Relaxed structures: MgS0.375Te0.625/MgTe on Zn0.5Cd0.5Te(001)

Each layer is strained to the substrate's lattice, and an alloy is one quasirandom cell.

Bulk MgS0.375Te0.625, strained in its (001) plane (16 Mg, 6 S and 10 Te atoms), relaxed in r2SCAN+rVV10:
32
Lattice="8.9194 0 0 0 8.9194 0 0 0 11.7294" pbc="T T T"
Mg 4.263 0.204 0.818
Mg 4.263 4.259 0.82
Mg 0.208 0.026 1.037
Mg 0.204 4.438 1.04
S 2.312 0.066 2.35
Te 6.625 0.065 2.29
Te 6.624 4.388 2.296
S 2.31 4.39 2.351
Mg 2.428 6.686 3.483
Mg 2.256 2.223 3.675
Mg 6.494 6.689 3.784
Mg 6.669 2.222 3.982
S 0.069 2.23 4.975
S 4.387 2.229 5.005
Te 0.079 6.691 5.002
S 4.377 6.691 5.014
Mg 4.429 0.014 6.182
Mg 4.431 4.448 6.181
Mg 0.03 0.209 6.396
Mg 0.028 4.254 6.395
Te 2.3 0.047 7.941
Te 6.624 0.085 7.929
Te 2.301 4.386 7.938
Te 6.625 4.405 7.932
Mg 2.213 6.672 9.465
Mg 6.67 6.709 9.519
Mg 2.432 2.216 9.637
Mg 6.491 2.245 9.728
Te 0.057 2.233 11.095
S 4.402 2.232 11.118
Te 0.028 6.692 11.146
Te 4.402 6.691 11.145

A superlattice of the two layers (48 Mg, 11 S and 37 Te atoms), relaxed in r2SCAN:
96
Lattice="8.9194 0 0 0 8.9194 0 0 0 37.4789" pbc="T T T"
Mg 4.249 0.048 0.832
Mg 4.249 4.412 0.832
Mg 0.216 0.003 0.91
Mg 0.215 4.457 0.91
S 2.268 0.034 2.331
Te 6.658 0.041 2.254
S 2.268 4.426 2.331
Te 6.658 4.418 2.254
Mg 2.387 6.689 3.528
Mg 2.249 2.229 3.659
Mg 6.514 6.689 3.796
Mg 6.675 2.229 3.931
S 0.06 2.23 4.995
S 4.393 2.23 5.008
S 4.38 6.689 5.028
Te 0.064 6.69 5.083
Mg 4.426 0.012 6.24
Mg 4.426 4.447 6.239
Mg 0.019 0.221 6.449
Mg 0.018 4.238 6.449
Te 2.293 0.067 8.007
Te 6.619 0.072 8.002
Te 2.293 4.391 8.006
Te 6.619 4.389 8.002
Mg 2.226 6.688 9.539
Mg 6.683 6.69 9.599
Mg 2.425 2.229 9.731
Mg 6.476 2.23 9.806
Te 0.045 2.23 11.208
S 4.398 2.23 11.223
Te 0.041 6.689 11.244
Te 4.412 6.689 11.242
Mg 4.272 0.202 12.675
Mg 4.272 4.257 12.676
Mg 0.207 0.018 12.893
Mg 0.207 4.442 12.893
S 2.318 0.07 14.213
Te 6.626 0.073 14.186
S 2.318 4.39 14.214
Te 6.626 4.386 14.186
Mg 2.458 6.689 15.36
Mg 2.266 2.229 15.579
Mg 6.474 6.689 15.684
Mg 6.673 2.229 15.904
S 0.086 2.23 16.918
Te 0.095 6.689 16.87
S 4.379 2.23 16.973
S 4.368 6.689 16.955
Mg 4.401 0.007 18.189
Mg 4.401 4.453 18.189
Mg 0.061 0.17 18.311
Mg 0.061 4.289 18.311
Te 6.659 0.025 19.856
Te 6.66 4.434 19.856
Te 2.267 0.024 19.975
Te 2.267 4.435 19.975
Mg 6.692 6.689 21.523
Mg 6.659 2.23 21.574
Mg 2.23 6.689 21.601
Mg 2.263 2.23 21.655
Te 4.482 6.689 23.25
Te 8.899 6.689 23.246
Te 4.484 2.23 23.315
Te 8.899 2.23 23.257
Mg 8.915 4.462 24.935
Mg 8.915 8.917 24.935
Mg 4.466 4.478 24.956
Mg 4.466 8.901 24.956
Te 2.225 4.463 26.622
Te 6.695 4.463 26.624
Te 2.225 8.916 26.622
Te 6.695 8.916 26.624
Mg 2.23 2.23 28.306
Mg 6.689 2.23 28.295
Mg 2.23 6.689 28.308
Mg 6.689 6.689 28.297
Te 4.468 2.23 29.982
Te 8.91 2.23 29.979
Te 4.468 6.689 29.981
Te 8.91 6.689 29.972
Mg 4.486 -0.001 31.662
Mg 4.486 4.46 31.662
Mg 8.892 4.465 31.65
Mg 8.892 8.914 31.65
Te 2.223 4.47 33.281
Te 2.223 8.909 33.282
Te 6.696 4.469 33.38
Te 6.696 8.91 33.381
Mg 2.201 2.23 34.923
Mg 2.223 6.689 34.959
Mg 6.72 2.23 35.057
Mg 6.695 6.689 35.093
Te 4.398 2.23 36.605
Te 0.069 2.23 36.701
Te 0.066 6.689 36.714
Te 4.393 6.689 36.692
